Relaxed structures: Fm-3m Pt(111) on Pm-3m YB6(111)

13 cells of Pt(111) on 3 of YB6(111), with [3-41] along [1-21]; the film is strained by −0.2% and −0.2% in the plane and +0.5% along its normal. The learned potential PET-MAD placed the film on the substrate, for up to three pairs of terminations. DFT then relaxed up to 6 Å on each side of the interface, with the rest of the substrate held and the rest of the film rigid, and the same atoms of each slab alone.

The interface (B90Pt78Y15), relaxed in r2SCAN+rVV10:
183
Lattice="0 10.0083 0 -8.6675 -5.0042 0 0 0 38.4" pbc="T T F"
B -5.773 -0.926 7.436
B -6.577 0.457 7.439
B -4.974 0.461 7.434
B -0.799 0.457 7.439
B -8.662 4.079 7.436
B -2.884 4.079 7.436
B -7.863 5.465 7.434
B -3.688 5.461 7.439
B -2.085 5.465 7.434
Y -2.898 -1.667 8.022
Y -5.788 3.337 8.022
Y -0.009 3.337 8.022
B -6.632 -3.829 8.163
B -5.775 -2.352 8.162
B -7.81 1.173 8.164
B -3.743 1.175 8.163
B -2.031 1.173 8.164
B -8.664 2.652 8.162
B -2.886 2.652 8.162
B -4.92 6.177 8.164
B -0.854 6.179 8.163
B -6.638 -2.839 9.617
B -2.89 0.673 9.619
B -7.806 2.163 9.619
B -3.749 2.165 9.617
B -2.028 2.163 9.619
B -5.779 5.677 9.619
B -0.001 5.677 9.619
B -4.917 7.167 9.619
B -0.86 7.169 9.617
Y -8.665 -5.003 10.116
Y -5.776 0.001 10.116
Y -2.887 5.005 10.116
B -7.789 -2.175 10.556
B -3.769 -2.176 10.557
B -2.891 -0.655 10.557
B -6.658 2.829 10.557
B -4.9 2.829 10.556
B -0.88 2.829 10.557
B -5.78 4.349 10.557
B -0.002 4.349 10.557
B -2.011 7.834 10.556
B -7.8 -1.168 11.965
B -3.756 -1.168 11.966
B -5.778 2.334 11.966
B 0.001 2.334 11.966
B -6.645 3.837 11.966
B -4.91 3.836 11.965
B -0.866 3.837 11.966
B -2.888 7.338 11.966
B -2.021 8.84 11.965
Y -5.778 -3.336 12.42
Y -2.889 1.668 12.42
Y 0 6.672 12.42
B -8.662 -3.995 12.919
B -6.643 -0.507 12.906
B -4.907 -0.509 12.918
B -0.869 -0.499 12.917
B -5.774 1.002 12.918
B -7.796 4.509 12.905
B -3.764 4.503 12.919
B -2.022 4.502 12.916
B -2.894 6.006 12.906
B -5.788 -1.017 14.332
B -6.65 0.485 14.328
B -4.905 0.491 14.341
B -0.854 0.503 14.345
B -8.647 3.997 14.323
B -2.893 4.003 14.341
B -7.777 5.498 14.33
B -3.755 5.521 14.336
B -2.024 5.519 14.324
Y -8.651 -1.637 15.149
Y -5.795 3.331 15.149
Y -2.869 8.311 15.148
B -5.804 -2.331 15.308
B -7.81 1.13 15.275
B -3.751 1.148 15.306
B -2 1.172 15.31
B -8.623 2.67 15.27
B -2.894 2.676 15.307
B -6.628 6.136 15.307
B -4.884 6.194 15.309
B -0.884 6.2 15.273
B -6.676 -2.844 16.735
B -4.893 -2.803 16.737
B -2.874 0.649 16.731
B -7.762 2.154 16.695
B -3.77 2.166 16.729
B -2.006 2.186 16.731
B -5.748 5.642 16.738
B -0.022 5.648 16.698
B -0.865 7.208 16.697
Y -5.901 -0.064 17.162
Y -8.534 4.917 17.157
Y -2.875 5.148 17.17
B -7.797 -2.209 17.834
B -3.778 -2.151 17.834
B -2.852 -0.625 17.812
B -6.642 2.766 17.78
B -4.889 2.786 17.802
B -0.915 2.844 17.812
B -5.734 4.35 17.832
B -0.055 4.369 17.779
B -1.957 7.873 17.778
Pt -4.25 -0.696 19.432
Pt -0.162 1.664 19.434
Pt -4.245 4.019 19.441
Pt -1.492 -0.686 19.479
Pt -7.857 0.292 19.505
Pt -5.614 1.657 19.486
Pt -7.855 3.049 19.525
Pt -1.522 4.058 19.492
Pt -1.587 6.684 19.516
Pt -6.562 -1.946 19.579
Pt -6.584 5.301 19.572
Pt -4.178 6.65 19.577
Pt -2.878 1.666 19.811
Pt -8.458 -4.146 21.907
Pt -5.783 -3.336 21.872
Pt -7.801 -1.425 21.927
Pt -5.141 -0.619 21.907
Pt -7.116 1.283 21.894
Pt -6.434 3.961 21.926
Pt -3.749 4.764 21.913
Pt -1.11 5.507 21.9
Pt -3.111 7.471 21.928
Pt -0.451 8.198 21.905
Pt -2.456 0.105 21.961
Pt -4.462 2.077 21.956
Pt -1.756 2.818 21.963
Pt -7.348 -2.972 24.194
Pt -4.698 -2.194 24.19
Pt -6.69 -0.259 24.207
Pt -4.023 0.495 24.214
Pt -1.345 1.274 24.221
Pt -6.02 2.435 24.191
Pt -3.356 3.207 24.215
Pt -0.678 3.969 24.198
Pt -8.03 4.349 24.212
Pt -5.352 5.133 24.186
Pt -2.678 5.894 24.216
Pt -0.019 6.665 24.201
Pt -2.028 8.58 24.195
Pt -6.272 -1.822 26.461
Pt -3.605 -1.052 26.461
Pt -0.939 -0.282 26.461
Pt -8.273 0.103 26.461
Pt -5.606 0.873 26.461
Pt -2.939 1.643 26.461
Pt -0.272 2.413 26.461
Pt -7.606 2.797 26.461
Pt -4.939 3.567 26.461
Pt -2.272 4.337 26.461
Pt -6.939 5.492 26.461
Pt -4.272 6.262 26.461
Pt -1.605 7.032 26.461
Pt -8.497 -4.132 28.721
Pt -5.83 -3.363 28.721
Pt -7.83 -1.438 28.721
Pt -5.163 -0.668 28.721
Pt -2.496 0.102 28.721
Pt -7.163 1.257 28.721
Pt -4.496 2.026 28.721
Pt -1.829 2.796 28.721
Pt -6.496 3.951 28.721
Pt -3.83 4.721 28.721
Pt -1.163 5.491 28.721
Pt -3.163 7.416 28.721
Pt -0.496 8.185 28.721
Pt -7.39 -2.977 31.019
Pt -4.723 -2.208 31.019
Pt -6.723 -0.283 31.019
Pt -4.056 0.487 31.019
Pt -1.389 1.257 31.019
Pt -6.056 2.412 31.019
Pt -3.389 3.182 31.019
Pt -0.723 3.951 31.019
Pt -8.057 4.336 31.019
Pt -5.39 5.106 31.019
Pt -2.723 5.876 31.019
Pt -0.056 6.646 31.019
Pt -2.056 8.571 31.019

The strained slab of Fm-3m Pt(111) alone (Pt78), relaxed in r2SCAN+rVV10:
78
Lattice="0 10.0083 0 -8.6675 -5.0042 0 0 0 25.6" pbc="T T F"
Pt -6.221 -1.791 7.113
Pt -3.554 -1.021 7.113
Pt -0.887 -0.251 7.113
Pt -8.221 0.134 7.113
Pt -5.554 0.904 7.113
Pt -2.887 1.674 7.113
Pt -0.22 2.443 7.113
Pt -7.554 2.828 7.113
Pt -4.887 3.598 7.113
Pt -2.22 4.368 7.113
Pt -6.887 5.523 7.113
Pt -4.22 6.293 7.113
Pt -1.554 7.063 7.113
Pt -8.441 -4.103 9.412
Pt -5.774 -3.333 9.412
Pt -7.774 -1.409 9.412
Pt -5.107 -0.639 9.412
Pt -2.441 0.131 9.412
Pt -7.108 1.286 9.412
Pt -4.441 2.056 9.412
Pt -1.774 2.826 9.412
Pt -6.441 3.98 9.412
Pt -3.774 4.75 9.412
Pt -1.107 5.52 9.412
Pt -3.107 7.445 9.412
Pt -0.44 8.215 9.412
Pt -7.329 -2.948 11.671
Pt -4.662 -2.178 11.671
Pt -6.662 -0.253 11.671
Pt -3.995 0.516 11.671
Pt -1.328 1.286 11.671
Pt -8.662 1.671 11.671
Pt -5.995 2.441 11.671
Pt -3.329 3.211 11.671
Pt -0.662 3.981 11.671
Pt -7.996 4.366 11.671
Pt -5.329 5.136 11.671
Pt -2.662 5.906 11.671
Pt -1.995 8.6 11.671
Pt -6.215 -1.792 13.929
Pt -3.548 -1.023 13.929
Pt -0.881 -0.253 13.929
Pt -8.215 0.132 13.929
Pt -5.548 0.902 13.929
Pt -2.881 1.672 13.929
Pt -0.214 2.442 13.929
Pt -7.548 2.827 13.929
Pt -4.882 3.597 13.929
Pt -2.215 4.366 13.929
Pt -6.882 5.521 13.929
Pt -4.215 6.291 13.929
Pt -1.548 7.061 13.929
Pt -8.439 -4.103 16.189
Pt -5.772 -3.333 16.189
Pt -7.773 -1.409 16.189
Pt -5.106 -0.639 16.189
Pt -2.439 0.131 16.189
Pt -7.106 1.286 16.189
Pt -4.439 2.056 16.189
Pt -1.772 2.826 16.189
Pt -6.439 3.981 16.189
Pt -3.772 4.75 16.189
Pt -1.105 5.52 16.189
Pt -3.106 7.445 16.189
Pt -0.439 8.215 16.189
Pt -7.333 -2.948 18.487
Pt -4.666 -2.178 18.487
Pt -6.666 -0.253 18.487
Pt -3.999 0.516 18.487
Pt -1.332 1.286 18.487
Pt -8.666 1.671 18.487
Pt -5.999 2.441 18.487
Pt -3.332 3.211 18.487
Pt -0.665 3.981 18.487
Pt -7.999 4.366 18.487
Pt -5.332 5.136 18.487
Pt -2.666 5.905 18.487
Pt -1.999 8.6 18.487
